Relaxed structures from a DFT study of Pt on S's site in free-standing monolayer 2H-MoS2

They can include metastable forms and reference structures, such as a clean host or a free molecule. Learned potentials proposed many of the starting structures, and made any amorphous part.

A slab (Mo36PtS71, charge +2, net moment 2 μB), relaxed in r2SCAN+rVV10:
108
Lattice="19.0338 0 0 -9.5169 16.4837 0 0 0 19" pbc="T T F"
S 3.18 1.842 7.821
S 6.352 1.833 7.845
S 9.516 1.83 7.847
S 12.684 1.836 7.846
S 15.857 1.837 7.824
S -1.598 4.587 7.815
S 1.6 4.581 7.819
S 4.763 4.58 7.846
S 7.932 4.58 7.85
S 11.102 4.578 7.849
S 14.268 4.579 7.845
S -3.175 7.329 7.842
S 0 7.329 7.837
S 3.177 7.331 7.844
S 6.348 7.326 7.849
S 9.515 7.323 7.849
S 12.685 7.328 7.847
S -4.76 10.071 7.844
S -1.586 10.077 7.843
S 1.59 10.075 7.844
S 4.758 10.071 7.846
S 7.929 10.071 7.848
S 11.104 10.069 7.846
S -6.344 12.816 7.842
S -3.168 12.82 7.843
S 0.001 12.82 7.844
S 3.172 12.822 7.846
S 6.347 12.814 7.845
S 9.515 12.812 7.844
S -7.928 15.555 7.816
S -4.755 15.564 7.839
S -1.584 15.57 7.845
S 1.588 15.568 7.847
S 4.752 15.563 7.841
S 7.932 15.56 7.823
S -0.001 1.83 7.866
Mo 3.166 0.004 9.382
Mo 6.344 0.002 9.398
Mo 9.519 -0.001 9.404
Mo 12.692 0.006 9.401
Mo 15.862 0 9.386
Mo 4.758 2.745 9.396
Mo 7.933 2.747 9.404
Mo 11.1 2.746 9.405
Mo 14.278 2.744 9.398
Mo 1.606 2.762 9.368
Mo 17.428 2.775 9.369
Mo 0 5.484 9.381
Mo 3.173 5.495 9.395
Mo 6.344 5.495 9.404
Mo 9.517 5.493 9.406
Mo 12.688 5.497 9.403
Mo 15.858 5.495 9.394
Mo -4.759 8.241 9.401
Mo -1.586 8.242 9.395
Mo 1.586 8.241 9.396
Mo 4.759 8.241 9.403
Mo 7.933 8.241 9.405
Mo 11.1 8.241 9.404
Mo -6.343 10.988 9.4
Mo -3.174 10.989 9.4
Mo 0.001 10.988 9.4
Mo 3.175 10.99 9.402
Mo 6.342 10.987 9.403
Mo 9.518 10.985 9.402
Mo -4.76 13.733 9.396
Mo -1.584 13.737 9.4
Mo 1.585 13.737 9.402
Mo 4.765 13.733 9.401
Mo 7.932 13.738 9.397
Mo 11.102 13.734 9.394
Mo 9.528 16.45 9.369
S 3.143 1.831 10.936
S 15.893 1.831 10.938
S -1.574 4.566 10.938
S 1.573 4.557 10.936
S -0.001 7.316 10.943
S -7.936 15.585 10.938
S -4.767 15.569 10.944
S 7.945 15.593 10.938
S 6.343 1.83 10.955
S 9.516 1.829 10.962
S 12.693 1.835 10.958
S 4.756 4.577 10.955
S 7.93 4.579 10.961
S 11.105 4.578 10.961
S 14.274 4.579 10.955
S -3.169 7.324 10.953
S 3.169 7.325 10.954
S 6.346 7.326 10.961
S 9.516 7.324 10.962
S 12.689 7.328 10.959
S -4.759 10.072 10.957
S -1.586 10.073 10.954
S 1.588 10.071 10.955
S 4.757 10.071 10.961
S 7.93 10.074 10.96
S 11.106 10.072 10.959
S -6.347 12.823 10.953
S -3.172 12.821 10.954
S -0.001 12.819 10.957
S 3.174 12.823 10.957
S 6.35 12.821 10.957
S 9.517 12.817 10.954
S -1.589 15.57 10.956
S 1.591 15.568 10.958
S 4.763 15.569 10.95
Pt -0.015 1.818 11.185

A slab (Mo36PtS71, charge +1, net moment 1 μB), relaxed in r2SCAN+rVV10:
108
Lattice="19.0338 0 0 -9.5169 16.4837 0 0 0 19" pbc="T T F"
S 3.184 1.84 7.814
S 6.352 1.833 7.843
S 9.517 1.832 7.848
S 12.683 1.833 7.843
S 15.851 1.84 7.815
S -1.599 4.584 7.815
S 1.6 4.584 7.814
S 4.765 4.582 7.844
S 7.934 4.58 7.85
S 11.101 4.58 7.85
S 14.269 4.582 7.845
S -3.177 7.331 7.843
S 0 7.333 7.836
S 3.178 7.331 7.842
S 6.348 7.327 7.849
S 12.687 7.327 7.85
S -4.759 10.072 7.847
S -1.587 10.076 7.843
S 1.588 10.076 7.843
S 4.76 10.072 7.847
S 7.932 10.07 7.849
S 11.103 10.07 7.849
S -6.342 12.813 7.842
S -3.17 12.818 7.843
S 0 12.82 7.845
S 3.171 12.818 7.843
S 6.343 12.813 7.842
S 9.517 12.813 7.844
S -7.932 15.554 7.815
S -4.752 15.564 7.837
S -1.583 15.567 7.843
S 1.584 15.567 7.843
S 4.752 15.564 7.836
S 7.933 15.553 7.815
S 0 1.832 7.851
S 9.517 7.325 7.852
Mo 3.164 0.005 9.375
Mo 6.346 0.001 9.395
Mo 9.517 -0.001 9.401
Mo 12.689 0.001 9.395
Mo 15.87 0.004 9.376
Mo 4.76 2.746 9.392
Mo 7.932 2.747 9.403
Mo 11.103 2.747 9.403
Mo 14.275 2.746 9.392
Mo 1.603 2.757 9.354
Mo 17.432 2.757 9.355
Mo -3.172 5.496 9.392
Mo 0.001 5.485 9.375
Mo 3.172 5.496 9.391
Mo 6.346 5.495 9.403
Mo 9.517 5.494 9.406
Mo 12.688 5.495 9.404
Mo -4.759 8.242 9.403
Mo -1.588 8.242 9.395
Mo 1.589 8.242 9.395
Mo 4.76 8.242 9.402
Mo 7.931 8.241 9.406
Mo 11.103 8.241 9.406
Mo -6.344 10.988 9.402
Mo -3.172 10.989 9.401
Mo 0.001 10.988 9.399
Mo 3.173 10.989 9.4
Mo 6.345 10.988 9.402
Mo 9.517 10.987 9.403
Mo -7.929 13.736 9.391
Mo -4.759 13.734 9.395
Mo -1.586 13.736 9.399
Mo 1.587 13.736 9.399
Mo 4.76 13.734 9.395
Mo 7.93 13.736 9.391
Mo 9.517 16.464 9.355
S 3.142 1.83 10.926
S 15.893 1.829 10.926
S -1.569 4.553 10.927
S 1.57 4.553 10.926
S 0.001 7.315 10.938
S -7.944 15.595 10.926
S -4.768 15.573 10.939
S 4.768 15.573 10.939
S 7.945 15.595 10.926
S 6.34 1.83 10.952
S 9.517 1.83 10.958
S 12.694 1.83 10.952
S 4.756 4.577 10.951
S 7.93 4.578 10.96
S 11.104 4.578 10.96
S 14.278 4.577 10.952
S -3.169 7.323 10.952
S 3.17 7.323 10.951
S 6.344 7.325 10.959
S 9.517 7.326 10.962
S 12.691 7.326 10.96
S -4.757 10.074 10.958
S -1.585 10.071 10.953
S 1.586 10.071 10.953
S 4.758 10.073 10.957
S 7.931 10.074 10.959
S 11.104 10.074 10.96
S -6.346 12.824 10.952
S -3.174 12.822 10.953
S 0 12.82 10.953
S 3.175 12.822 10.953
S 6.347 12.824 10.951
S 9.517 12.823 10.951
S -1.588 15.568 10.953
S 1.589 15.568 10.953
Pt 0.002 1.831 11.186

A slab (Mo36PtS71), relaxed in r2SCAN+rVV10:
108
Lattice="19.0338 0 0 -9.5169 16.4837 0 0 0 19" pbc="T T F"
S 0 1.831 7.846
S 3.18 1.84 7.807
S 6.348 1.833 7.837
S 9.517 1.832 7.842
S 12.687 1.832 7.837
S 15.856 1.84 7.807
S -1.598 4.58 7.807
S 1.597 4.58 7.808
S 4.762 4.58 7.838
S 7.931 4.579 7.843
S 11.102 4.579 7.843
S 14.272 4.58 7.838
S -3.175 7.328 7.836
S 0 7.327 7.833
S 3.175 7.327 7.837
S 6.345 7.326 7.843
S 9.517 7.325 7.845
S 12.688 7.326 7.843
S -4.759 10.072 7.842
S -1.587 10.073 7.838
S 1.587 10.073 7.838
S 4.759 10.072 7.842
S 7.931 10.072 7.843
S 11.103 10.072 7.843
S -6.344 12.816 7.837
S -3.172 12.819 7.839
S 0 12.82 7.839
S 3.173 12.819 7.838
S 6.345 12.817 7.837
S 9.517 12.816 7.838
S -7.935 15.557 7.808
S -4.757 15.567 7.833
S -1.585 15.568 7.839
S 1.586 15.568 7.838
S 4.758 15.567 7.833
S 7.936 15.557 7.807
Mo 3.16 0.007 9.375
Mo 6.343 0.001 9.392
Mo 9.517 -0.001 9.396
Mo 12.691 0.001 9.391
Mo 15.875 0.007 9.374
Mo 4.757 2.746 9.389
Mo 7.93 2.746 9.398
Mo 11.104 2.746 9.397
Mo 14.277 2.745 9.388
Mo 1.605 2.758 9.355
Mo 17.43 2.758 9.356
Mo -3.171 5.494 9.388
Mo -0.001 5.48 9.375
Mo 3.17 5.494 9.389
Mo 6.345 5.494 9.398
Mo 9.517 5.493 9.4
Mo 12.689 5.494 9.397
Mo -4.758 8.24 9.397
Mo -1.587 8.239 9.392
Mo 1.587 8.239 9.392
Mo 4.758 8.241 9.398
Mo 7.93 8.241 9.4
Mo 11.103 8.241 9.4
Mo -6.345 10.989 9.398
Mo -3.172 10.989 9.396
Mo 0 10.988 9.394
Mo 3.173 10.989 9.396
Mo 6.345 10.99 9.397
Mo 9.517 10.988 9.398
Mo -7.93 13.738 9.389
Mo -4.761 13.736 9.392
Mo -1.587 13.736 9.395
Mo 1.587 13.736 9.394
Mo 4.761 13.736 9.391
Mo 7.931 13.738 9.389
Mo 9.517 16.462 9.355
S 3.138 1.831 10.928
S 6.338 1.83 10.95
S 12.696 1.83 10.949
S 15.897 1.831 10.929
S -1.569 4.549 10.928
S 1.568 4.548 10.929
S 4.755 4.576 10.948
S 14.279 4.576 10.948
S -3.168 7.321 10.949
S 0 7.312 10.939
S 3.168 7.321 10.95
S -1.585 10.07 10.95
S 1.586 10.07 10.95
S -6.347 12.826 10.95
S -3.174 12.822 10.95
S 0 12.82 10.95
S 3.175 12.823 10.949
S 6.347 12.826 10.949
S 9.517 12.824 10.948
S -7.948 15.598 10.928
S -4.771 15.574 10.939
S -1.589 15.568 10.95
S 1.589 15.568 10.95
S 4.771 15.574 10.939
S 7.949 15.597 10.928
S 9.517 1.83 10.953
S 7.93 4.577 10.955
S 11.105 4.577 10.954
S 6.343 7.325 10.955
S 9.517 7.325 10.955
S 12.691 7.325 10.954
S -4.757 10.073 10.953
S 4.758 10.074 10.953
S 7.93 10.075 10.955
S 11.104 10.074 10.955
Pt 0.001 1.831 11.193

A slab (Mo36PtS71, charge +1, net moment 1 μB), relaxed in HSE06:
108
Lattice="18.902 0 0 -9.451 16.3696 0 0 0 19" pbc="T T F"
S 3.171 1.818 7.812
S 6.31 1.82 7.838
S 9.451 1.82 7.84
S 12.593 1.82 7.838
S 15.731 1.818 7.812
S -1.582 4.55 7.832
S 1.582 4.55 7.832
S 4.733 4.553 7.84
S 7.88 4.55 7.843
S 11.023 4.55 7.843
S 14.169 4.552 7.84
S -3.159 7.279 7.843
S 0 7.295 7.838
S 3.159 7.279 7.843
S 6.304 7.279 7.847
S 9.451 7.279 7.847
S 12.598 7.279 7.847
S -4.729 10.005 7.846
S -1.578 10.005 7.844
S 1.578 10.005 7.844
S 4.73 10.005 7.846
S 7.878 10.003 7.848
S 11.024 10.003 7.848
S -6.303 12.726 7.843
S -3.152 12.728 7.842
S 0 12.73 7.841
S 3.152 12.728 7.842
S 6.304 12.727 7.843
S 9.451 12.727 7.847
S -7.887 15.445 7.818
S 7.887 15.445 7.818
S -4.724 15.454 7.836
S -1.573 15.457 7.838
S 1.574 15.457 7.838
S 4.725 15.454 7.836
S 0 1.811 7.867
Mo 3.139 0.001 9.372
Mo 6.302 -0.001 9.384
Mo 9.451 0 9.387
Mo 12.601 -0.001 9.384
Mo 15.764 0.001 9.373
Mo 1.626 2.714 9.36
Mo 4.733 2.731 9.383
Mo 7.878 2.729 9.389
Mo 11.024 2.729 9.389
Mo 14.169 2.731 9.384
Mo 17.276 2.714 9.36
Mo -3.151 5.455 9.388
Mo 0 5.477 9.376
Mo 3.151 5.455 9.387
Mo 6.305 5.457 9.392
Mo 9.451 5.459 9.394
Mo 12.598 5.457 9.393
Mo -4.728 8.187 9.395
Mo -1.581 8.183 9.391
Mo 1.581 8.183 9.391
Mo 4.728 8.187 9.395
Mo 7.877 8.186 9.397
Mo 11.025 8.186 9.397
Mo -6.303 10.913 9.396
Mo -3.152 10.912 9.393
Mo 0 10.913 9.392
Mo 3.153 10.912 9.393
Mo 6.303 10.913 9.396
Mo 9.451 10.912 9.398
Mo -7.875 13.641 9.391
Mo -4.728 13.639 9.388
Mo -1.576 13.64 9.388
Mo 1.577 13.64 9.389
Mo 4.729 13.639 9.388
Mo 7.876 13.641 9.391
Mo 9.451 16.348 9.362
S 3.15 1.806 10.922
S 6.303 1.817 10.934
S 9.451 1.817 10.938
S 12.599 1.817 10.934
S 15.753 1.806 10.923
S -1.56 4.522 10.916
S 1.561 4.522 10.916
S 4.731 4.546 10.937
S 7.878 4.546 10.941
S 11.024 4.546 10.941
S 14.171 4.546 10.938
S -3.154 7.272 10.94
S 0 7.28 10.935
S 3.154 7.272 10.94
S 6.302 7.275 10.943
S 9.451 7.276 10.945
S 12.6 7.275 10.943
S -4.727 10.006 10.944
S -1.576 10.004 10.94
S 1.577 10.003 10.94
S 4.727 10.005 10.944
S 7.876 10.004 10.946
S 11.026 10.004 10.946
S -6.301 12.735 10.941
S -3.152 12.734 10.938
S 0 12.733 10.938
S 3.152 12.733 10.938
S 6.302 12.735 10.942
S 9.451 12.732 10.942
S -7.889 15.485 10.924
S -4.732 15.463 10.926
S -1.576 15.46 10.935
S 1.576 15.46 10.935
S 4.733 15.463 10.927
S 7.89 15.485 10.924
Pt 0.001 1.885 11.188

A slab (Mo36PtS71), relaxed in HSE06:
108
Lattice="18.902 0 0 -9.451 16.3696 0 0 0 19" pbc="T T F"
S 0 1.819 7.831
S 3.155 1.83 7.796
S 6.304 1.821 7.825
S 9.451 1.82 7.83
S 12.599 1.821 7.825
S 15.747 1.829 7.796
S -1.587 4.547 7.796
S 1.586 4.546 7.796
S 4.729 4.549 7.826
S 7.877 4.548 7.832
S 11.025 4.548 7.832
S 14.173 4.549 7.826
S -3.153 7.277 7.825
S 0 7.276 7.82
S 3.154 7.277 7.825
S 6.302 7.276 7.832
S 9.451 7.275 7.834
S 12.6 7.276 7.832
S -4.727 10.003 7.831
S -1.576 10.004 7.826
S 1.576 10.004 7.826
S 4.727 10.003 7.831
S 7.876 10.002 7.832
S 11.026 10.002 7.832
S -6.301 12.728 7.825
S -3.15 12.731 7.826
S 0 12.732 7.827
S 3.151 12.731 7.826
S 6.301 12.728 7.825
S 9.451 12.728 7.826
S -7.882 15.451 7.796
S -4.725 15.46 7.82
S -1.574 15.461 7.826
S 1.574 15.461 7.826
S 4.725 15.46 7.82
S 7.882 15.45 7.796
Mo 1.589 2.736 9.336
Mo 17.313 2.737 9.336
Mo 9.451 16.354 9.336
Mo 3.137 0.008 9.352
Mo 6.299 0.002 9.371
Mo 9.451 0 9.376
Mo 12.603 0.002 9.371
Mo 15.765 0.008 9.353
Mo 4.723 2.727 9.368
Mo 7.875 2.728 9.378
Mo 11.028 2.728 9.378
Mo 14.179 2.727 9.368
Mo 0 5.441 9.353
Mo -3.149 5.455 9.368
Mo 3.148 5.455 9.368
Mo 6.301 5.456 9.378
Mo 9.451 5.456 9.381
Mo 12.602 5.456 9.378
Mo -4.724 8.184 9.378
Mo -1.576 8.182 9.371
Mo 1.576 8.182 9.371
Mo 4.725 8.184 9.378
Mo 7.876 8.185 9.381
Mo 11.027 8.185 9.381
Mo -6.301 10.914 9.378
Mo -3.15 10.913 9.376
Mo 0 10.912 9.374
Mo 3.151 10.913 9.376
Mo 6.301 10.914 9.378
Mo 9.451 10.913 9.378
Mo -7.876 13.644 9.368
Mo -4.728 13.642 9.371
Mo -1.576 13.642 9.374
Mo 1.576 13.642 9.374
Mo 4.728 13.642 9.371
Mo 7.876 13.644 9.368
S 3.116 1.818 10.899
S 6.293 1.818 10.921
S 9.451 1.817 10.925
S 12.609 1.818 10.921
S 15.787 1.818 10.899
S -1.557 4.518 10.899
S 1.557 4.517 10.899
S 4.721 4.544 10.92
S 7.874 4.546 10.927
S 11.028 4.546 10.927
S 14.181 4.545 10.92
S -3.146 7.27 10.921
S 0 7.26 10.909
S 3.146 7.27 10.921
S 6.299 7.274 10.927
S 9.451 7.275 10.929
S 12.604 7.275 10.927
S -4.724 10.004 10.925
S -1.574 10 10.921
S 1.574 10 10.921
S 4.725 10.004 10.925
S 7.876 10.006 10.927
S 11.027 10.006 10.927
S -6.303 12.739 10.921
S -3.153 12.734 10.921
S 0 12.732 10.921
S 3.153 12.735 10.921
S 6.304 12.739 10.921
S 9.451 12.737 10.92
S -7.892 15.491 10.898
S -4.739 15.468 10.909
S -1.579 15.461 10.921
S 1.579 15.461 10.921
S 4.739 15.467 10.909
S 7.893 15.491 10.899
Pt 0 1.819 11.204

A slab (Mo36PtS71, charge +2), relaxed in HSE06:
108
Lattice="18.902 0 0 -9.451 16.3696 0 0 0 19" pbc="T T F"
S 0 1.823 7.845
S 3.163 1.822 7.798
S 6.302 1.817 7.822
S 9.452 1.824 7.824
S 12.601 1.817 7.823
S 15.739 1.822 7.799
S -1.579 4.541 7.805
S 1.58 4.542 7.804
S 7.883 4.547 7.827
S 11.02 4.547 7.827
S 4.73 4.555 7.823
S 14.173 4.555 7.824
S -3.159 7.273 7.825
S 0 7.283 7.82
S 3.16 7.273 7.825
S 6.3 7.275 7.829
S 9.452 7.282 7.83
S 12.603 7.275 7.83
S -4.727 10.008 7.828
S -1.572 10.001 7.826
S 1.573 10.001 7.826
S 4.729 10.009 7.828
S 7.881 10.001 7.83
S 11.022 10.001 7.83
S -6.298 12.726 7.825
S -3.154 12.727 7.825
S 0.001 12.735 7.824
S 3.156 12.727 7.825
S 6.299 12.726 7.826
S 9.451 12.733 7.829
S -7.888 15.447 7.801
S 7.889 15.448 7.802
S -4.724 15.462 7.819
S -1.569 15.456 7.822
S 1.571 15.456 7.823
S 4.725 15.462 7.82
Mo 1.613 2.723 9.343
Mo 17.29 2.723 9.344
Mo 9.451 16.364 9.344
Mo 3.13 0.001 9.356
Mo 9.451 0.009 9.372
Mo 15.773 0.001 9.357
Mo 4.728 2.74 9.367
Mo 7.869 2.723 9.373
Mo 11.034 2.723 9.374
Mo 14.175 2.74 9.368
Mo -3.138 5.448 9.369
Mo 3.139 5.448 9.368
Mo 0.001 5.46 9.358
Mo 6.311 5.451 9.375
Mo 9.451 5.467 9.378
Mo 12.592 5.451 9.376
Mo -4.725 8.195 9.377
Mo -1.585 8.175 9.372
Mo 1.587 8.175 9.372
Mo 4.726 8.195 9.376
Mo 7.87 8.181 9.379
Mo 11.033 8.181 9.379
Mo -3.143 10.907 9.375
Mo 0.001 10.921 9.373
Mo 3.144 10.907 9.375
Mo 6.309 10.909 9.378
Mo 9.452 10.922 9.379
Mo 12.594 10.909 9.378
Mo -7.867 13.638 9.372
Mo -4.727 13.65 9.371
Mo -1.583 13.635 9.372
Mo 1.584 13.635 9.372
Mo 4.728 13.65 9.372
Mo 7.868 13.638 9.373
Mo -3.142 16.365 9.368
Mo 3.143 16.365 9.369
S 3.135 1.813 10.903
S 6.295 1.815 10.918
S 9.451 1.821 10.922
S 12.608 1.815 10.919
S 15.767 1.813 10.904
S -1.553 4.515 10.903
S 1.553 4.514 10.903
S 7.881 4.543 10.924
S 11.022 4.543 10.925
S 4.726 4.551 10.92
S 14.177 4.551 10.92
S -3.153 7.267 10.92
S 0.001 7.271 10.913
S 3.154 7.266 10.92
S 6.297 7.273 10.925
S 9.452 7.28 10.928
S 12.606 7.273 10.925
S -4.725 10.009 10.926
S -1.57 9.998 10.921
S 1.571 9.997 10.921
S 4.726 10.008 10.926
S 7.88 10.002 10.928
S 11.023 10.002 10.928
S -6.297 12.734 10.923
S -3.155 12.731 10.92
S 0 12.736 10.921
S 3.156 12.73 10.921
S 6.298 12.734 10.923
S 9.452 12.739 10.922
S -7.894 15.486 10.904
S -4.733 15.469 10.909
S -1.573 15.458 10.919
S 1.573 15.458 10.919
S 4.734 15.469 10.91
S 7.895 15.486 10.904
Pt 0.001 1.841 11.202

A slab (Mo36PtS71, charge -1, net moment 1 μB), relaxed in r2SCAN+rVV10:
108
Lattice="19.0338 0 0 -9.5169 16.4837 0 0 0 19" pbc="T T F"
S 3.203 1.83 7.821
S 15.83 1.83 7.821
S -1.594 4.592 7.833
S 1.593 4.59 7.835
S -7.93 15.562 7.835
S 7.931 15.563 7.837
S 0 1.843 7.875
S 6.359 1.826 7.856
S 9.516 1.828 7.863
S 12.674 1.827 7.855
S 4.765 4.58 7.862
S 7.933 4.58 7.867
S 11.099 4.58 7.866
S 14.267 4.581 7.859
S -3.177 7.33 7.863
S 0 7.331 7.859
S 3.176 7.328 7.865
S 6.346 7.33 7.871
S 9.516 7.331 7.873
S 12.686 7.331 7.87
S -4.76 10.075 7.871
S -1.586 10.075 7.867
S 1.587 10.074 7.868
S 4.76 10.075 7.872
S 7.932 10.078 7.874
S 11.102 10.078 7.874
S -6.342 12.82 7.866
S -3.17 12.817 7.865
S 0 12.816 7.866
S 3.17 12.817 7.866
S 6.343 12.821 7.867
S 9.517 12.825 7.871
S -4.75 15.562 7.856
S -1.582 15.562 7.862
S 1.582 15.562 7.862
S 4.75 15.562 7.856
Mo 3.174 0.006 9.401
Mo 15.859 0.007 9.401
Mo 1.647 2.749 9.367
Mo 4.772 2.735 9.405
Mo 7.934 2.744 9.419
Mo 11.099 2.744 9.419
Mo 14.261 2.736 9.403
Mo 17.386 2.753 9.363
Mo -3.173 5.494 9.409
Mo -0.001 5.493 9.403
Mo 3.172 5.492 9.412
Mo 6.347 5.495 9.42
Mo 9.516 5.496 9.424
Mo 12.686 5.495 9.418
Mo -4.759 8.243 9.424
Mo -1.585 8.242 9.418
Mo 1.584 8.242 9.419
Mo 4.758 8.242 9.425
Mo 7.93 8.246 9.429
Mo 11.102 8.246 9.428
Mo -6.344 10.994 9.426
Mo -3.171 10.99 9.424
Mo 0 10.987 9.423
Mo 3.171 10.99 9.425
Mo 6.344 10.994 9.427
Mo 9.517 10.997 9.428
Mo -7.924 13.744 9.417
Mo -4.754 13.736 9.418
Mo -1.585 13.733 9.421
Mo 1.585 13.733 9.421
Mo 4.754 13.736 9.418
Mo 7.926 13.745 9.418
Mo -3.166 16.482 9.414
Mo 0 16.48 9.419
Mo 3.166 16.482 9.413
Mo 9.52 16.463 9.387
S -1.577 4.541 10.944
S 1.574 4.54 10.945
S 3.157 1.827 10.959
S 6.346 1.827 10.972
S 9.517 1.827 10.975
S 12.688 1.827 10.971
S 15.876 1.829 10.956
S 4.757 4.568 10.964
S 7.93 4.576 10.976
S 11.104 4.577 10.975
S 14.277 4.569 10.962
S -3.168 7.319 10.973
S -0.001 7.316 10.968
S 3.167 7.319 10.974
S 6.343 7.324 10.98
S 9.517 7.327 10.982
S 12.69 7.324 10.978
S -4.757 10.074 10.98
S -1.586 10.07 10.977
S 1.585 10.07 10.978
S 4.757 10.074 10.981
S 7.931 10.08 10.983
S 11.103 10.08 10.982
S -6.343 12.831 10.977
S -3.171 12.822 10.977
S 0 12.819 10.977
S 3.171 12.822 10.978
S 6.344 12.832 10.977
S 9.518 12.836 10.974
S -7.939 15.607 10.959
S -4.761 15.571 10.963
S -1.586 15.566 10.974
S 1.587 15.566 10.974
S 4.761 15.572 10.963
S 7.941 15.608 10.958
Pt 0.003 1.836 11.179

A slab (Mo36PtS71, charge -1, net moment 1 μB), relaxed in HSE06:
108
Lattice="18.902 0 0 -9.451 16.3696 0 0 0 19" pbc="T T F"
S 3.185 1.816 7.804
S 6.317 1.813 7.84
S 9.451 1.815 7.848
S 12.586 1.813 7.84
S 15.716 1.815 7.804
S 4.733 4.549 7.845
S 14.169 4.549 7.843
S -1.582 4.561 7.819
S 1.583 4.559 7.822
S -3.154 7.28 7.847
S 0.001 7.279 7.845
S 3.154 7.279 7.849
S -7.878 15.458 7.824
S -4.716 15.453 7.841
S -1.57 15.453 7.846
S 1.571 15.453 7.847
S 4.718 15.453 7.842
S 7.879 15.459 7.826
S 0 1.836 7.858
S 7.879 4.548 7.851
S 11.023 4.548 7.851
S 6.303 7.28 7.856
S 9.451 7.28 7.858
S 12.599 7.28 7.854
S -4.727 10.006 7.856
S -1.575 10.004 7.852
S 1.576 10.004 7.853
S 4.727 10.005 7.857
S 7.877 10.008 7.859
S 11.025 10.009 7.858
S -6.299 12.732 7.851
S -3.147 12.727 7.85
S 0.001 12.727 7.851
S 3.148 12.727 7.851
S 6.301 12.733 7.852
S 9.451 12.737 7.856
Mo 1.64 2.724 9.343
Mo 17.261 2.727 9.338
Mo 3.154 0.005 9.377
Mo 15.749 0.005 9.378
Mo 4.741 2.717 9.381
Mo 7.88 2.725 9.396
Mo 11.023 2.725 9.395
Mo 14.162 2.717 9.38
Mo 0 5.454 9.38
Mo 3.153 5.455 9.387
Mo 6.304 5.456 9.397
Mo 9.451 5.457 9.4
Mo 12.598 5.457 9.395
Mo 15.75 5.457 9.384
Mo -4.725 8.186 9.4
Mo -1.574 8.184 9.395
Mo 1.575 8.184 9.396
Mo 4.726 8.185 9.402
Mo 7.876 8.189 9.405
Mo 11.026 8.189 9.404
Mo -6.3 10.918 9.403
Mo -3.148 10.913 9.401
Mo 0 10.911 9.4
Mo 3.149 10.913 9.402
Mo 6.301 10.918 9.404
Mo 9.451 10.92 9.405
Mo -4.721 13.64 9.395
Mo -1.573 13.638 9.397
Mo 1.574 13.638 9.398
Mo 4.722 13.64 9.396
Mo -7.871 13.65 9.395
Mo 7.873 13.651 9.396
Mo -3.143 16.367 9.39
Mo 0 16.365 9.396
Mo 3.144 16.367 9.391
Mo 9.454 16.361 9.368
S 3.142 1.812 10.93
S 6.303 1.813 10.94
S 9.451 1.814 10.944
S 12.6 1.814 10.94
S 15.761 1.814 10.929
S -1.568 4.506 10.911
S 1.567 4.506 10.912
S 4.725 4.537 10.933
S 7.876 4.544 10.945
S 11.027 4.544 10.944
S 14.178 4.538 10.931
S -3.146 7.267 10.942
S 0 7.264 10.937
S 3.146 7.267 10.943
S 6.3 7.273 10.948
S 9.451 7.276 10.95
S 12.603 7.273 10.947
S -4.724 10.004 10.949
S -1.574 9.999 10.947
S 1.574 9.999 10.948
S 4.725 10.004 10.95
S -6.3 12.743 10.946
S -3.149 12.732 10.946
S 0 12.73 10.946
S 3.15 12.733 10.947
S 6.301 12.743 10.947
S 9.452 12.747 10.945
S -7.884 15.501 10.927
S -4.727 15.464 10.932
S -1.575 15.458 10.943
S 1.576 15.458 10.943
S 4.728 15.464 10.933
S 7.887 15.502 10.926
S 7.876 10.009 10.952
S 11.027 10.009 10.951
Pt 0.004 1.827 11.196
